Relaxed surfaces of Nb2Co3Ga (P63/mmc)

Miller indices refer to the conventional cell with roughly a = 4.8 Å, c = 8.2 Å. A slab's termination, or an adsorbate's site, needn't be the most stable one. Unless it was free, the lattice is the bulk crystal's, which may come from another functional.

A (11-20) slab with O added as an adsorbate (24 Co, 8 Ga, 16 Nb and 1 O atoms, net moment 51.8 μB), relaxed in r2SCAN with the first 26 atoms held:
49
Lattice="8.1367 0 0 0 8.3714 0 0 0 24.3613" pbc="T T F"
Co 2.034 3.668 6.237
Co 6.103 4.703 6.237
Ga 0 0 7.267
Ga 4.068 0 7.267
Co 2.034 1.475 7.386
Nb 4.61 2.803 7.44
Nb 7.595 2.803 7.44
Nb 0.542 5.569 7.44
Nb 3.526 5.569 7.44
Co 6.103 6.897 7.386
Co 6.103 0.762 8.429
Co 2.034 7.61 8.429
Co 2.034 3.504 8.481
Co 6.103 4.868 8.481
Nb 0.552 1.407 9.696
Nb 3.516 1.407 9.696
Co 6.103 2.738 9.741
Co 2.034 5.633 9.741
Nb 4.62 6.965 9.696
Nb 7.585 6.965 9.696
Ga 0 4.186 9.79
Ga 4.068 4.186 9.79
Co 6.103 0.706 10.818
Co 2.034 7.665 10.818
Co 2.034 3.479 11.044
Co 6.103 4.892 11.044
Ga 0.001 0 12.104
Ga 4.069 0 12.063
Co 2.027 1.451 12.142
Co 6.11 6.92 12.141
Nb 4.612 2.777 12.156
Nb 7.571 2.786 12.156
Nb 0.566 5.586 12.156
Nb 3.525 5.594 12.156
Co 6.089 0.698 13.369
Co 2.044 3.431 13.424
Co 6.093 4.941 13.424
Co 2.049 7.674 13.37
Nb 3.533 1.365 14.428
Nb 4.604 7.006 14.427
Nb 0.534 1.405 14.483
Co 6.088 2.725 14.456
Co 2.049 5.647 14.457
Nb 7.601 6.965 14.481
Ga 0 4.186 14.578
Ga 4.069 4.186 14.595
Co 6.119 0.536 15.62
Co 2.013 7.836 15.622
O 0.003 8.371 15.883

A (11-20) slab with O added as an adsorbate (24 Co, 8 Ga, 16 Nb and 1 O atoms, net moment 51 μB), relaxed in r2SCAN with the first 26 atoms held:
49
Lattice="8.1367 0 0 0 8.3714 0 0 0 24.3613" pbc="T T F"
Co 2.034 3.668 6.237
Co 6.103 4.703 6.237
Ga 0 0 7.267
Ga 4.068 0 7.267
Co 2.034 1.475 7.386
Nb 4.61 2.803 7.44
Nb 7.595 2.803 7.44
Nb 0.542 5.569 7.44
Nb 3.526 5.569 7.44
Co 6.103 6.897 7.386
Co 6.103 0.762 8.429
Co 2.034 7.61 8.429
Co 2.034 3.504 8.481
Co 6.103 4.868 8.481
Nb 0.552 1.407 9.696
Nb 3.516 1.407 9.696
Co 6.103 2.738 9.741
Co 2.034 5.633 9.741
Nb 4.62 6.965 9.696
Nb 7.585 6.965 9.696
Ga 0 4.186 9.79
Ga 4.068 4.186 9.79
Co 6.103 0.706 10.818
Co 2.034 7.665 10.818
Co 2.034 3.479 11.044
Co 6.103 4.892 11.044
Ga 0.004 0.002 12.084
Ga 4.065 0.002 12.084
Co 6.103 6.919 12.11
Co 2.034 1.443 12.179
Nb 4.618 2.788 12.159
Nb 7.588 2.788 12.159
Nb 0.553 5.598 12.158
Nb 3.515 5.598 12.158
Co 6.102 0.671 13.356
Co 2.034 3.442 13.378
Co 6.103 4.934 13.433
Co 2.034 7.675 13.359
Nb 4.581 6.94 14.424
Nb 7.624 6.94 14.424
Nb 0.525 1.317 14.545
Nb 3.543 1.317 14.545
Co 6.103 2.686 14.459
Co 2.034 5.636 14.501
Ga 0.012 4.158 14.594
Ga 4.057 4.158 14.594
Co 6.103 0.436 15.574
Co 2.034 7.654 15.698
O 2.034 1.23 15.847

A (11-20) slab (24 Co, 8 Ga and 16 Nb atoms, net moment 51.8 μB), relaxed in r2SCAN with the first 26 atoms held:
48
Lattice="8.1367 0 0 0 8.3714 0 0 0 24.3613" pbc="T T F"
Co 2.034 3.668 6.237
Co 6.103 4.703 6.237
Ga 0 0 7.267
Ga 4.068 0 7.267
Co 2.034 1.475 7.386
Nb 4.61 2.803 7.44
Nb 7.595 2.803 7.44
Nb 0.542 5.569 7.44
Nb 3.526 5.569 7.44
Co 6.103 6.897 7.386
Co 6.103 0.762 8.429
Co 2.034 7.61 8.429
Co 2.034 3.504 8.481
Co 6.103 4.868 8.481
Nb 0.552 1.407 9.696
Nb 3.516 1.407 9.696
Co 6.103 2.738 9.741
Co 2.034 5.633 9.741
Nb 4.62 6.965 9.696
Nb 7.585 6.965 9.696
Ga 0 4.186 9.79
Ga 4.068 4.186 9.79
Co 6.103 0.706 10.818
Co 2.034 7.665 10.818
Co 2.034 3.479 11.044
Co 6.103 4.892 11.044
Ga 0 0 12.074
Ga 4.068 0 12.068
Co 2.035 1.446 12.12
Co 6.101 6.925 12.12
Nb 4.619 2.78 12.162
Nb 7.585 2.78 12.163
Nb 0.552 5.592 12.163
Nb 3.518 5.591 12.162
Co 6.097 0.685 13.378
Co 2.036 3.425 13.432
Co 6.101 4.947 13.432
Co 2.04 7.686 13.378
Nb 0.527 1.384 14.426
Nb 3.526 1.384 14.417
Nb 4.611 6.988 14.417
Nb 7.61 6.987 14.426
Co 6.105 2.712 14.479
Co 2.032 5.66 14.479
Ga 0 4.186 14.593
Ga 4.068 4.186 14.595
Co 6.145 0.501 15.618
Co 1.992 7.871 15.618
